Relaxed structures from a DFT study of interstitial O in a stack of amorphous SiO2 between Pt(111) electrodes

They can include metastable forms and reference structures, such as a clean host or a free molecule. Learned potentials proposed many of the starting structures, and made any amorphous part.

A periodic cell (O77Pt75Si38), relaxed in r2SCAN:
190
Lattice="10.0476 0 0 0.3865 10.0402 0 0.9044 -0.2155 30.2441" pbc="T T T"
Pt 1.344 8.101 0.002
Pt 8.947 0.195 0.118
Pt 4.256 1.411 0.122
Pt 6.869 2.138 0.096
Pt 9.564 2.813 0.096
Pt 0.371 5.484 0.099
Pt 5.746 6.718 0.124
Pt 8.379 7.319 0.062
Pt 3.918 8.772 0.102
Pt 6.591 9.469 0.108
Pt 1.607 0.749 0.191
Pt 2.381 3.375 0.243
Pt 7.598 4.741 0.164
Pt 8.576 1.695 2.295
Pt 10.089 6.981 2.304
Pt 2.749 7.639 2.306
Pt 3.131 0.297 2.444
Pt 5.851 0.964 2.368
Pt 3.912 3.001 2.419
Pt 6.55 3.676 2.403
Pt 9.285 4.352 2.446
Pt 1.963 5.014 2.385
Pt 4.651 5.666 2.385
Pt 7.361 6.346 2.433
Pt 5.465 8.343 2.379
Pt 8.192 9.016 2.378
Pt 0.828 9.65 2.43
Pt 1.193 2.329 2.465
Pt 7.422 0.562 4.588
Pt 5.446 2.561 4.611
Pt 3.528 4.581 4.641
Pt 1.593 6.587 4.588
Pt 4.285 7.258 4.649
Pt 6.998 7.916 4.644
Pt 9.704 8.537 4.615
Pt 5.085 9.933 4.622
Pt 10.101 1.203 4.687
Pt 2.724 1.868 4.713
Pt 8.151 3.216 4.662
Pt 0.814 3.898 4.676
Pt 6.234 5.244 4.728
Pt 8.916 5.888 4.689
Pt 2.35 9.266 4.686
Pt 8.915 0.092 6.86
Pt 4.285 1.454 6.89
Pt 6.981 2.137 6.854
Pt 9.688 2.799 6.903
Pt 2.344 3.455 6.905
Pt 5.046 4.143 6.928
Pt 0.431 5.461 6.89
Pt 3.163 6.13 6.902
Pt 8.505 7.448 6.917
Pt 1.183 8.122 6.867
Pt 3.904 8.822 6.872
Pt 6.602 9.479 6.856
Pt 7.758 4.827 7.039
Pt 5.829 6.805 6.987
Pt 1.592 0.783 7.1
Pt 5.879 1.055 9.105
Pt 8.5 1.624 9.143
Pt 2.007 5.077 9.127
Pt 5.428 8.287 9.12
Pt 1.135 2.242 9.247
Pt 3.868 2.999 9.168
Pt 6.523 3.657 9.234
Pt 9.149 4.358 9.202
Pt 10.024 6.997 9.184
Pt 2.675 7.671 9.158
Pt 8.129 9.019 9.168
Pt 0.7 9.599 9.233
Pt 3.037 0.276 9.26
Pt 4.614 5.628 9.468
Pt 7.329 6.379 9.488
O 10.45 3.628 10.711
O 4.923 9.642 10.743
Si 5.882 6.175 11.3
O 5.273 7.396 12.189
Si 5.085 9.016 12.239
Si 10.09 3.381 12.268
O 6.442 5.095 12.371
O 9.541 1.893 12.579
O 8.984 4.458 12.754
O 6.464 9.565 12.902
O 1.479 3.461 13.036
O 3.742 9.434 13.04
Si 7.555 4.707 13.479
Si 9.684 1.176 14.028
O 1.038 0.375 14.064
O 3.632 4.8 14.139
O 8.406 0.197 14.162
O 7.082 3.346 14.214
Si 2.65 9.374 14.224
Si 2.052 4.306 14.26
O 2.023 7.889 14.283
Si 7.231 9.81 14.307
O 1.005 5.51 14.456
O 7.669 5.909 14.551
O 6.04 0.995 14.987
O 9.706 2.354 15.177
Si 1.059 6.952 15.166
O 9.628 7.567 15.21
O 7.184 8.448 15.194
Si 6.444 2.487 15.437
Si 8.097 7.145 15.506
O 3.452 9.667 15.586
O 2.39 3.545 15.699
Si 3.895 4.251 15.686
O 5.109 3.25 15.917
O 7.555 2.308 16.605
Si 9.119 2.74 16.659
O 3.991 5.483 16.718
O 1.63 6.775 16.667
O 9.089 4.306 17.134
O 7.975 6.689 17.054
Si 3.568 9.491 17.173
Si 3.005 6.526 17.478
O 4.515 0.225 17.632
O 3.755 7.948 17.613
O 10.014 1.931 17.72
O 1.842 0.065 17.837
Si 8.081 5.341 17.935
O 6.585 4.712 18.055
Si 10.609 0.69 18.549
O 5.613 2.362 18.654
O 2.653 5.912 18.916
O 9.78 9.661 18.906
Si 5.007 0.917 18.985
Si 5.975 3.802 19.252
O 8.532 5.65 19.483
O 6.124 0.026 19.789
O 4.647 4.451 19.893
O 3.706 1.114 19.957
O 0.742 1.041 20.166
O 7.173 3.637 20.343
Si 3.357 5.352 20.257
Si 9.433 0.153 20.476
O 8.201 1.149 20.86
Si 8.214 4.781 20.85
O 2.256 4.476 21.057
O 3.848 6.616 21.119
Si 6.73 0.56 21.224
O 9.646 4.283 21.409
Si 3.995 0.737 21.5
O 9.847 8.994 21.565
O 4.405 9.168 21.573
O 5.477 1.406 21.822
Si 1.016 4.64 22.093
O 7.394 5.456 22.076
Si 4.266 7.709 22.22
O 7.451 9.556 22.412
O 2.959 1.316 22.57
O 1.051 6.175 22.657
O 5.704 7.307 22.81
Si 8.85 8.877 22.862
Si 7.029 6.506 23.247
O 8.377 7.409 23.33
O 3.076 7.785 23.326
O 1.245 3.683 23.389
Si 1.956 6.76 23.883
O 9.66 9.539 24.099
Si 3.222 1.349 24.159
O 4.367 0.256 24.561
O 3.487 2.904 24.582
O 2.739 5.492 24.55
Si 2.235 3.953 24.653
O 6.691 5.921 24.738
O 1.884 0.916 24.951
O 11.05 7.478 24.963
Si 10.103 8.71 25.437
O 4.871 7.663 25.557
Si 4.899 9.274 25.837
O 1.432 3.769 26.046
Si 5.87 6.46 26.049
O 8.734 8.277 26.131
Si 1.84 0.376 26.482
O 10.934 9.543 26.544
O 6.355 9.565 26.469
O 5.107 5.244 26.803
O 3.605 9.603 26.78
Si 7.492 8.576 27.119
O 6.805 7.096 27.215
O 1.742 1.601 27.524
Si 1.87 3.217 27.503
O 3.439 3.592 27.719
Si 4.58 4.642 28.22
O 8.029 9.241 28.446
O 10.976 3.833 28.666
O 10.578 8.326 29.321
Pt 5.893 3.856 29.978
Pt 4.021 5.883 30.083

A periodic cell (O77Pt75Si38), relaxed in r2SCAN:
190
Lattice="10.0476 0 0 0.3865 10.0402 0 0.9044 -0.2155 30.2441" pbc="T T T"
Pt 0.252 5.41 0.042
Pt 1.002 7.986 0.044
Pt 4.182 1.422 0.136
Pt 6.784 2.119 0.093
Pt 9.449 2.749 0.107
Pt 5.715 6.695 0.126
Pt 3.873 8.735 0.052
Pt 6.522 9.463 0.074
Pt 8.821 0.041 0.202
Pt 1.439 0.839 0.159
Pt 7.56 4.737 0.186
Pt 8.357 7.391 0.183
Pt 2.31 3.401 0.256
Pt 8.47 1.681 2.33
Pt 10.021 6.922 2.299
Pt 2.676 7.621 2.338
Pt 5.345 8.339 2.309
Pt 3.021 0.271 2.435
Pt 5.751 0.95 2.37
Pt 1.098 2.281 2.436
Pt 3.822 2.963 2.438
Pt 6.461 3.645 2.414
Pt 1.892 4.976 2.412
Pt 4.562 5.635 2.398
Pt 8.068 8.974 2.435
Pt 0.723 9.612 2.439
Pt 9.215 4.319 2.462
Pt 7.248 6.297 2.482
Pt 7.332 0.535 4.598
Pt 5.359 2.527 4.633
Pt 1.502 6.546 4.602
Pt 9.61 8.495 4.645
Pt 4.994 9.898 4.615
Pt 10.019 1.168 4.688
Pt 2.64 1.839 4.716
Pt 8.068 3.184 4.677
Pt 0.736 3.858 4.685
Pt 3.452 4.55 4.668
Pt 6.149 5.208 4.747
Pt 8.833 5.859 4.702
Pt 4.2 7.23 4.654
Pt 6.895 7.891 4.651
Pt 2.253 9.232 4.679
Pt 8.839 0.068 6.875
Pt 4.208 1.43 6.903
Pt 6.902 2.105 6.88
Pt 9.617 2.77 6.908
Pt 2.272 3.433 6.917
Pt 4.974 4.123 6.948
Pt 10.402 5.437 6.909
Pt 3.081 6.102 6.933
Pt 8.432 7.412 6.941
Pt 1.11 8.099 6.877
Pt 3.82 8.798 6.867
Pt 6.524 9.457 6.856
Pt 7.683 4.791 7.045
Pt 5.748 6.788 6.981
Pt 1.514 0.761 7.089
Pt 5.822 1.035 9.126
Pt 5.361 8.267 9.114
Pt 2.979 0.262 9.249
Pt 8.446 1.613 9.158
Pt 1.082 2.223 9.241
Pt 3.809 2.989 9.182
Pt 9.083 4.341 9.205
Pt 1.95 5.069 9.154
Pt 9.975 6.987 9.196
Pt 2.612 7.667 9.181
Pt 8.07 9.008 9.168
Pt 10.692 9.588 9.247
Pt 6.455 3.643 9.253
Pt 4.557 5.618 9.501
Pt 7.273 6.369 9.473
O 10.444 3.649 10.692
O 4.939 9.659 10.735
Si 5.86 6.179 11.308
O 5.28 7.417 12.194
Si 5.108 9.039 12.235
Si 10.106 3.41 12.258
O 6.45 5.114 12.377
O 9.566 1.921 12.577
O 9.001 4.486 12.748
O 6.491 9.582 12.896
O 1.503 3.498 13.011
O 3.768 9.467 13.035
Si 7.573 4.732 13.476
Si 9.713 1.201 14.024
O 1.067 0.401 14.06
O 3.666 4.817 14.12
O 8.434 0.221 14.156
O 7.11 3.368 14.212
Si 2.083 4.332 14.24
Si 2.681 9.403 14.222
O 2.058 7.918 14.287
Si 7.26 9.831 14.301
O 1.04 5.539 14.442
O 7.693 5.932 14.549
O 6.069 1.016 14.981
O 9.739 2.377 15.175
Si 1.09 6.976 15.16
O 9.658 7.588 15.202
O 7.215 8.47 15.191
Si 6.474 2.507 15.433
Si 8.128 7.167 15.502
O 3.491 9.698 15.58
O 2.418 3.567 15.678
Si 3.924 4.27 15.67
O 5.136 3.268 15.912
O 7.587 2.329 16.598
Si 9.153 2.758 16.658
O 4.019 5.506 16.698
O 1.656 6.792 16.664
O 9.13 4.324 17.135
O 8.012 6.708 17.05
Si 3.613 9.514 17.166
Si 3.037 6.545 17.466
O 4.572 0.229 17.625
O 3.784 7.968 17.6
O 10.04 1.94 17.719
O 1.894 0.101 17.833
Si 8.122 5.36 17.932
O 6.628 4.724 18.046
Si 0.609 0.71 18.55
O 5.676 2.363 18.651
O 2.695 5.927 18.906
O 9.843 9.666 18.916
Si 5.067 0.919 18.979
Si 6.024 3.81 19.243
O 8.567 5.673 19.481
O 6.183 0.028 19.786
O 3.764 1.114 19.947
O 4.688 4.454 19.871
O 0.794 1.065 20.165
Si 3.408 5.363 20.24
O 7.216 3.656 20.342
Si 9.494 0.167 20.483
Si 8.264 4.795 20.846
O 8.257 1.162 20.856
O 2.313 4.482 21.042
O 3.911 6.626 21.098
Si 6.789 0.569 21.22
O 9.703 4.288 21.379
Si 4.055 0.747 21.492
O 9.908 9.016 21.582
O 4.468 9.177 21.574
O 5.536 1.42 21.809
Si 1.068 4.643 22.072
O 7.47 5.457 22.095
Si 4.329 7.712 22.206
O 7.51 9.576 22.418
O 3.022 1.334 22.558
O 1.106 6.178 22.636
O 5.766 7.305 22.796
Si 8.906 8.895 22.876
Si 7.087 6.512 23.257
O 8.427 7.428 23.344
O 3.14 7.778 23.312
O 1.288 3.684 23.367
Si 2.015 6.757 23.861
Si 3.287 1.36 24.147
O 9.715 9.553 24.118
O 4.471 0.299 24.534
O 2.782 5.488 24.54
O 3.518 2.912 24.592
Si 2.26 3.955 24.644
O 6.735 5.931 24.75
O 1.951 0.891 24.923
O 1.064 7.476 24.938
Si 10.187 8.71 25.437
O 4.959 7.712 25.541
Si 5.011 9.323 25.814
O 1.425 3.777 26.02
Si 5.92 6.49 26.058
O 8.832 8.261 26.149
Si 1.928 0.381 26.466
O 6.47 9.593 26.461
O 11.043 9.51 26.553
O 3.728 9.674 26.747
O 5.118 5.313 26.837
Si 7.585 8.582 27.12
O 6.869 7.117 27.218
O 1.784 1.616 27.488
Si 1.86 3.232 27.483
O 3.412 3.667 27.7
Si 4.551 4.7 28.236
O 8.151 9.218 28.46
O 10.927 3.787 28.649
O 3.098 9.02 29.282
Pt 5.831 3.861 30
Pt 3.926 5.862 30.137

A periodic cell (O77Pt75Si38), relaxed in r2SCAN:
190
Lattice="10.0476 0 0 0.3865 10.0402 0 0.9044 -0.2155 30.2441" pbc="T T T"
Pt 6.83 2.323 0.046
Pt 4.17 1.592 0.091
Pt 9.494 2.893 0.109
Pt 8.393 7.646 0.067
Pt 3.849 8.957 0.123
Pt 6.5 9.764 0.133
Pt 8.824 0.264 0.186
Pt 1.462 0.866 0.191
Pt 2.301 3.513 0.241
Pt 7.544 4.935 0.157
Pt 5.55 6.793 0.198
Pt 9.976 7.1 2.117
Pt 2.64 7.763 2.246
Pt 5.774 1.108 2.333
Pt 8.473 1.847 2.33
Pt 1.861 5.145 2.322
Pt 3.062 0.43 2.415
Pt 3.819 3.125 2.413
Pt 6.449 3.83 2.366
Pt 9.203 4.499 2.409
Pt 4.522 5.79 2.401
Pt 7.244 6.48 2.437
Pt 5.345 8.462 2.401
Pt 8.056 9.131 2.434
Pt 0.739 9.746 2.397
Pt 1.106 2.441 2.463
Pt 1.48 6.705 4.495
Pt 4.619 0.013 4.615
Pt 7.333 0.676 4.601
Pt 5.369 2.683 4.582
Pt 8.074 3.341 4.634
Pt 0.722 4.011 4.641
Pt 3.417 4.692 4.627
Pt 8.835 6.019 4.647
Pt 9.628 8.641 4.588
Pt 2.276 9.369 4.647
Pt 10.02 1.294 4.681
Pt 2.642 1.976 4.696
Pt 6.136 5.353 4.73
Pt 4.18 7.363 4.669
Pt 6.898 8.02 4.667
Pt 6.903 2.246 6.83
Pt 10.409 5.565 6.844
Pt 1.116 8.217 6.828
Pt 8.837 0.179 6.861
Pt 4.207 1.571 6.867
Pt 9.609 2.89 6.883
Pt 2.251 3.557 6.888
Pt 4.958 4.256 6.919
Pt 3.078 6.233 6.891
Pt 8.435 7.538 6.91
Pt 3.825 8.931 6.865
Pt 6.522 9.579 6.856
Pt 7.69 4.92 7.008
Pt 5.747 6.908 6.996
Pt 1.512 0.88 7.066
Pt 5.79 1.136 9.083
Pt 8.414 1.71 9.127
Pt 1.936 5.175 9.108
Pt 2.6 7.766 9.148
Pt 5.355 8.383 9.131
Pt 2.971 0.363 9.235
Pt 1.067 2.323 9.22
Pt 3.793 3.094 9.151
Pt 6.451 3.734 9.212
Pt 9.085 4.438 9.171
Pt 9.962 7.082 9.152
Pt 8.06 9.106 9.156
Pt 10.682 9.691 9.213
Pt 4.548 5.716 9.469
Pt 7.265 6.463 9.461
O 10.391 3.675 10.69
O 4.884 9.662 10.78
Si 5.86 6.189 11.294
O 5.272 7.4 12.21
Si 10.084 3.388 12.25
O 6.45 5.097 12.341
Si 5.108 9.024 12.257
O 9.55 1.896 12.573
O 8.989 4.459 12.77
O 6.514 9.547 12.889
O 1.492 3.456 12.989
O 3.809 9.454 13.12
Si 7.547 4.705 13.465
O 1.07 0.369 14.039
Si 9.715 1.166 14.012
O 3.682 4.749 14.085
O 8.441 0.184 14.158
O 7.075 3.34 14.197
Si 2.09 4.295 14.204
O 2.088 7.903 14.348
Si 2.691 9.396 14.272
Si 7.268 9.795 14.299
O 1.071 5.523 14.387
O 7.655 5.901 14.545
O 6.067 0.975 14.979
O 9.748 2.323 15.18
Si 1.093 6.934 15.154
O 9.656 7.537 15.168
O 7.221 8.44 15.199
Si 6.463 2.47 15.424
Si 8.126 7.128 15.489
Si 3.921 4.226 15.645
O 2.407 3.542 15.654
O 3.444 9.733 15.654
O 5.122 3.216 15.916
O 7.581 2.295 16.585
Si 9.152 2.696 16.655
O 4.017 5.476 16.657
O 1.617 6.702 16.668
O 8.041 6.661 17.038
O 9.155 4.267 17.11
Si 3.579 9.473 17.228
Si 3.014 6.477 17.448
O 3.734 7.91 17.598
O 4.545 0.149 17.725
O 10 1.862 17.742
O 1.874 0.047 17.933
Si 8.152 5.304 17.905
O 6.654 4.674 18.024
Si 10.628 0.669 18.62
O 5.654 2.317 18.641
O 2.701 5.82 18.879
Si 5.064 0.884 19.045
O 9.834 9.622 19.033
Si 6.052 3.757 19.218
O 8.624 5.592 19.449
O 6.207 0.024 19.849
O 4.743 4.425 19.877
O 3.793 1.105 20.052
O 0.789 1.061 20.228
Si 3.423 5.285 20.218
O 7.264 3.566 20.291
Si 9.518 0.138 20.593
Si 8.317 4.7 20.799
O 8.278 1.121 20.986
O 2.35 4.379 21.021
O 3.873 6.569 21.073
Si 6.81 0.51 21.301
O 9.741 4.182 21.359
Si 4.088 0.66 21.576
O 4.484 9.088 21.578
O 9.96 8.99 21.699
O 5.559 1.334 21.928
O 7.509 5.388 22.02
Si 1.109 4.523 22.057
Si 4.328 7.619 22.196
O 7.521 9.468 22.459
O 1.134 6.053 22.638
O 3.083 1.147 22.712
O 5.778 7.204 22.743
Si 8.912 8.802 22.951
Si 7.094 6.403 23.195
O 1.347 3.548 23.338
O 3.165 7.655 23.333
O 8.428 7.319 23.372
Si 2.032 6.632 23.871
O 9.662 9.427 24.249
Si 3.383 1.215 24.293
O 3.56 2.794 24.649
Si 2.284 3.815 24.643
O 2.785 5.359 24.559
O 6.686 5.749 24.636
O 4.59 0.212 24.779
O 1.068 7.347 24.942
O 2.041 0.723 25.044
Si 10.197 8.548 25.518
O 5 7.593 25.578
O 1.415 3.599 25.993
Si 5.89 6.269 25.961
Si 5.064 9.169 26.018
O 8.882 8.067 26.289
Si 1.953 0.218 26.581
O 11.081 9.327 26.625
O 5.033 5.087 26.66
O 6.501 9.304 26.785
O 3.752 9.52 26.925
O 6.907 6.723 27.134
Si 7.607 8.177 27.257
Si 1.838 3.091 27.475
O 1.717 1.471 27.568
O 3.424 3.417 27.646
Si 4.545 4.501 28.099
O 10.948 3.778 28.596
O 8.097 8.422 28.765
O 3.577 7.732 29.097
Pt 3.816 5.842 29.821
Pt 5.83 3.945 29.928
Pt 1.841 8.098 29.996
Pt 1.121 5.37 30.177

A periodic cell (O77Pt75Si38), relaxed in r2SCAN:
190
Lattice="10.0476 0 0 0.3865 10.0402 0 0.9044 -0.2155 30.2441" pbc="T T T"
Pt 3.973 1.898 0.035
Pt 6.739 2.558 0.046
Pt 9.425 3.124 0.029
Pt 1.018 8.43 0.024
Pt 3.61 9.028 0.029
Pt 6.519 9.944 0.028
Pt 8.765 0.426 0.145
Pt 1.349 1.063 0.144
Pt 7.513 5.144 0.137
Pt 0.247 5.785 0.103
Pt 5.527 7.028 0.137
Pt 8.46 7.738 0.114
Pt 2.074 3.806 0.183
Pt 2.569 7.945 2.246
Pt 5.637 1.288 2.283
Pt 8.338 2.036 2.285
Pt 3.698 3.304 2.304
Pt 6.328 4.015 2.316
Pt 4.45 5.987 2.292
Pt 9.835 7.341 2.335
Pt 2.93 0.6 2.375
Pt 0.977 2.637 2.399
Pt 9.08 4.688 2.392
Pt 1.77 5.348 2.377
Pt 7.126 6.67 2.433
Pt 5.238 8.664 2.367
Pt 7.911 9.349 2.356
Pt 0.607 9.968 2.389
Pt 5.229 2.85 4.524
Pt 4.468 0.183 4.588
Pt 7.172 0.861 4.571
Pt 9.865 1.509 4.615
Pt 2.519 2.179 4.624
Pt 7.927 3.52 4.59
Pt 0.592 4.196 4.62
Pt 3.324 4.871 4.563
Pt 1.357 6.888 4.551
Pt 4.063 7.522 4.632
Pt 9.471 8.869 4.605
Pt 2.133 9.551 4.616
Pt 6.019 5.523 4.688
Pt 8.706 6.191 4.679
Pt 6.776 8.204 4.65
Pt 8.686 0.352 6.824
Pt 4.066 1.736 6.818
Pt 6.755 2.418 6.799
Pt 9.463 3.068 6.843
Pt 2.126 3.724 6.845
Pt 0.99 8.381 6.828
Pt 3.691 9.078 6.833
Pt 6.382 9.742 6.835
Pt 1.337 1.059 6.936
Pt 4.832 4.42 6.865
Pt 10.286 5.725 6.875
Pt 2.959 6.388 6.882
Pt 8.298 7.703 6.918
Pt 7.564 5.079 6.995
Pt 5.611 7.069 6.991
Pt 2.861 0.527 9.1
Pt 5.619 1.257 9.073
Pt 8.267 1.838 9.081
Pt 0.941 2.447 9.139
Pt 3.666 3.247 9.111
Pt 1.843 5.325 9.097
Pt 2.498 7.931 9.146
Pt 7.941 9.247 9.145
Pt 6.33 3.851 9.183
Pt 8.98 4.56 9.166
Pt 9.853 7.233 9.156
Pt 5.224 8.572 9.151
Pt 10.576 9.848 9.168
Pt 7.158 6.599 9.438
Pt 4.465 5.854 9.485
O 10.287 3.698 10.681
O 5.033 9.565 10.922
Si 5.881 6.106 11.311
Si 10.113 3.344 12.247
O 6.538 4.977 12.282
O 5.324 7.26 12.305
Si 5.269 8.893 12.359
O 9.584 1.852 12.595
O 1.569 3.367 12.893
O 9.066 4.416 12.856
O 6.726 9.327 12.945
O 4.039 9.388 13.287
Si 7.586 4.627 13.474
O 1.224 0.347 13.943
Si 9.84 1.09 14.007
O 3.855 4.544 13.975
Si 2.236 4.192 14.084
O 8.609 0.06 14.197
O 7.135 3.256 14.206
O 1.3 5.487 14.217
Si 2.814 9.377 14.321
Si 7.439 9.666 14.35
O 2.19 7.894 14.386
O 7.627 5.833 14.549
O 6.199 0.857 14.956
Si 1.216 6.832 15.086
O 9.748 7.345 15.086
O 9.876 2.199 15.218
O 7.379 8.362 15.316
Si 6.558 2.352 15.425
Si 8.228 6.998 15.501
O 2.491 3.466 15.561
Si 4.031 4.086 15.567
O 3.423 9.766 15.759
O 5.193 3.056 15.922
O 4.133 5.375 16.529
O 7.677 2.173 16.584
O 1.7 6.529 16.6
Si 9.258 2.531 16.691
O 8.205 6.503 17.04
O 9.287 4.094 17.161
Si 3.628 9.362 17.294
Si 3.115 6.331 17.357
O 3.806 7.776 17.521
O 4.61 0.002 17.802
O 10.056 1.646 17.784
Si 8.281 5.154 17.914
O 6.771 4.543 18.018
O 2.327 9.889 18.096
Si 0.632 0.499 18.731
O 5.727 2.205 18.651
O 2.826 5.634 18.772
Si 5.147 0.777 19.091
Si 6.155 3.642 19.218
O 9.894 9.458 19.186
O 8.736 5.461 19.456
O 6.292 -0.066 19.913
O 4.872 4.348 19.892
O 3.879 1.025 20.098
Si 3.521 5.193 20.156
O 0.849 0.934 20.329
O 7.369 3.432 20.286
Si 9.592 0.008 20.734
Si 8.434 4.555 20.792
O 2.452 4.307 20.983
O 3.898 6.539 20.952
O 8.355 1.003 21.105
O 9.859 4.018 21.326
Si 6.879 0.398 21.38
Si 4.167 0.566 21.616
O 4.559 8.995 21.623
O 10.021 8.885 21.874
O 5.634 1.237 21.988
Si 1.215 4.395 22.026
O 7.663 5.254 22.023
Si 4.386 7.493 22.148
O 7.556 9.342 22.538
O 5.838 7.013 22.63
O 1.178 5.908 22.657
O 3.168 1.055 22.751
Si 8.925 8.674 23.088
Si 7.129 6.233 23.176
O 1.491 3.392 23.27
O 3.243 7.471 23.304
O 8.414 7.189 23.491
Si 2.085 6.5 23.878
Si 3.513 1.115 24.322
O 9.621 9.286 24.426
Si 2.344 3.666 24.625
O 2.795 5.226 24.606
O 6.623 5.509 24.554
O 3.658 2.693 24.693
O 4.751 0.151 24.8
O 1.159 7.274 24.946
O 2.198 0.555 25.069
O 5.14 7.509 25.45
Si 10.314 8.435 25.638
O 1.4 3.341 25.892
Si 5.909 6.131 25.879
Si 5.233 9.049 25.977
Si 2.158 0.073 26.613
O 9.125 7.911 26.576
O 4.917 5.129 26.675
O 6.69 9.119 26.709
O 1.204 9.233 26.69
O 3.928 9.308 26.925
O 7.031 6.511 26.973
Si 7.689 7.949 27.278
Si 1.729 2.957 27.432
O 2.066 1.358 27.583
O 3.14 3.715 27.777
Si 4.33 4.76 28.151
O 10.519 3.363 28.318
O 7.835 8.072 28.895
O 5.321 0.03 29.227
Pt 5.711 4.215 29.94
Pt 3.775 6.195 29.897

A periodic cell (O77Pt75Si38), relaxed in r2SCAN:
190
Lattice="10.0476 0 0 0.3865 10.0402 0 0.9044 -0.2155 30.2441" pbc="T T T"
Pt 6.723 2.503 0.017
Pt 9.429 3.12 0.026
Pt 1.342 1.084 0.144
Pt 4.035 1.809 0.08
Pt 7.516 5.1 0.12
Pt 10.242 5.77 0.095
Pt 8.43 7.789 0.089
Pt 1.053 8.414 0.058
Pt 3.676 9.26 0.07
Pt 6.417 9.935 0.081
Pt 8.736 0.446 0.171
Pt 2.092 3.74 0.191
Pt 5.619 7.004 0.192
Pt 5.632 1.272 2.293
Pt 8.329 2.035 2.289
Pt 6.306 3.992 2.305
Pt 4.413 5.968 2.349
Pt 9.816 7.328 2.32
Pt 2.557 7.953 2.289
Pt 2.918 0.597 2.376
Pt 0.96 2.634 2.421
Pt 3.665 3.306 2.378
Pt 9.072 4.685 2.393
Pt 1.751 5.356 2.363
Pt 7.102 6.635 2.407
Pt 5.237 8.642 2.401
Pt 7.923 9.318 2.408
Pt 0.597 9.955 2.395
Pt 5.229 2.846 4.546
Pt 4.468 0.185 4.597
Pt 7.163 0.852 4.579
Pt 9.849 1.498 4.628
Pt 7.924 3.518 4.58
Pt 0.582 4.193 4.624
Pt 3.299 4.859 4.604
Pt 1.356 6.886 4.56
Pt 4.063 7.522 4.649
Pt 9.474 8.855 4.628
Pt 2.13 9.556 4.632
Pt 2.502 2.165 4.652
Pt 6.013 5.511 4.703
Pt 8.7 6.195 4.669
Pt 6.771 8.185 4.669
Pt 8.682 0.353 6.835
Pt 4.068 1.739 6.831
Pt 6.765 2.423 6.798
Pt 9.469 3.074 6.849
Pt 0.991 8.383 6.842
Pt 3.695 9.08 6.843
Pt 6.383 9.741 6.848
Pt 1.335 1.059 6.949
Pt 2.128 3.728 6.871
Pt 4.84 4.416 6.894
Pt 10.3 5.73 6.871
Pt 2.969 6.39 6.894
Pt 8.3 7.697 6.932
Pt 7.574 5.081 6.99
Pt 5.614 7.064 7.001
Pt 2.871 0.534 9.109
Pt 5.633 1.266 9.07
Pt 8.277 1.851 9.085
Pt 3.678 3.248 9.136
Pt 1.857 5.336 9.114
Pt 0.952 2.454 9.152
Pt 6.342 3.858 9.194
Pt 8.986 4.572 9.165
Pt 9.86 7.235 9.164
Pt 2.505 7.935 9.154
Pt 5.234 8.575 9.155
Pt 7.952 9.257 9.151
Pt 10.588 9.854 9.175
Pt 7.168 6.607 9.448
Pt 4.474 5.858 9.496
O 10.307 3.73 10.681
O 5.023 9.575 10.918
Si 5.886 6.122 11.319
Si 10.121 3.372 12.247
O 6.54 4.992 12.29
O 5.329 7.277 12.311
Si 5.258 8.908 12.358
O 9.594 1.876 12.578
O 1.573 3.4 12.901
O 9.067 4.437 12.855
O 6.708 9.357 12.949
O 4.011 9.391 13.268
Si 7.59 4.649 13.48
O 1.21 0.361 13.943
Si 9.833 1.117 13.996
O 3.847 4.582 14.007
Si 2.23 4.217 14.105
O 8.599 0.092 14.188
O 7.133 3.28 14.213
O 1.286 5.505 14.249
Si 2.804 9.396 14.321
O 2.184 7.914 14.427
Si 7.43 9.692 14.35
O 7.632 5.856 14.553
O 6.195 0.881 14.964
Si 1.207 6.849 15.121
O 9.743 7.37 15.121
O 9.868 2.244 15.191
O 7.373 8.386 15.315
Si 6.559 2.375 15.432
Si 8.217 7.022 15.515
O 2.486 3.471 15.572
Si 4.022 4.099 15.592
O 3.442 9.81 15.738
O 5.194 3.074 15.933
O 7.689 2.198 16.581
O 4.116 5.368 16.579
O 1.688 6.534 16.634
Si 9.266 2.575 16.672
O 8.171 6.527 17.055
O 9.284 4.135 17.157
Si 3.648 9.388 17.268
Si 3.109 6.355 17.383
O 3.809 7.8 17.485
O 10.097 1.7 17.745
O 4.642 -0.002 17.779
Si 8.264 5.175 17.926
O 6.767 4.535 18.016
O 1.969 -0.113 18.073
Si 0.657 0.545 18.689
O 5.76 2.175 18.654
O 2.832 5.717 18.827
Si 5.17 0.749 19.085
O 9.906 9.51 19.12
Si 6.155 3.624 19.211
O 8.701 5.481 19.475
O 6.311 -0.098 19.907
O 4.843 4.301 19.85
O 3.896 0.973 20.089
Si 3.531 5.177 20.174
O 0.855 0.976 20.289
O 7.354 3.441 20.298
Si 9.6 0.04 20.675
Si 8.412 4.565 20.812
O 2.442 4.278 20.96
O 3.979 6.453 21.038
O 8.357 1.014 21.075
O 9.848 4.03 21.32
Si 6.894 0.384 21.369
Si 4.177 0.514 21.609
O 4.59 8.943 21.623
O 10.052 8.892 21.784
O 5.636 1.2 21.986
Si 1.214 4.38 22.011
O 7.645 5.224 22.071
Si 4.433 7.457 22.204
O 7.6 9.334 22.522
O 1.217 5.892 22.642
O 3.149 0.99 22.728
O 5.88 7.02 22.74
Si 8.991 8.675 23.023
Si 7.196 6.242 23.233
O 1.476 3.368 23.25
O 3.273 7.449 23.342
O 8.511 7.184 23.425
Si 2.111 6.462 23.882
Si 3.465 1.051 24.306
O 9.722 9.292 24.337
Si 2.326 3.623 24.61
O 2.806 5.175 24.603
O 3.623 2.628 24.674
O 6.775 5.581 24.67
O 4.694 0.081 24.784
O 1.168 7.221 24.942
O 2.147 0.504 25.058
O 5.133 7.465 25.54
Si 10.308 8.401 25.574
O 1.369 3.31 25.872
Si 5.986 6.142 25.985
Si 5.191 9.026 26.003
O 9.03 7.895 26.389
Si 2.097 0.029 26.605
O 5.039 5.036 26.7
O 1.162 9.161 26.685
O 6.637 9.185 26.735
O 3.885 9.31 26.945
O 7.013 6.603 27.147
Si 7.706 8.062 27.278
Si 1.723 2.917 27.405
O 1.944 1.305 27.574
O 3.212 3.553 27.664
Si 4.378 4.576 28.114
O 10.581 3.424 28.333
O 8.101 8.441 28.793
O 5.048 7.453 29.204
Pt 3.652 6.072 29.762
Pt 5.677 4.167 29.984
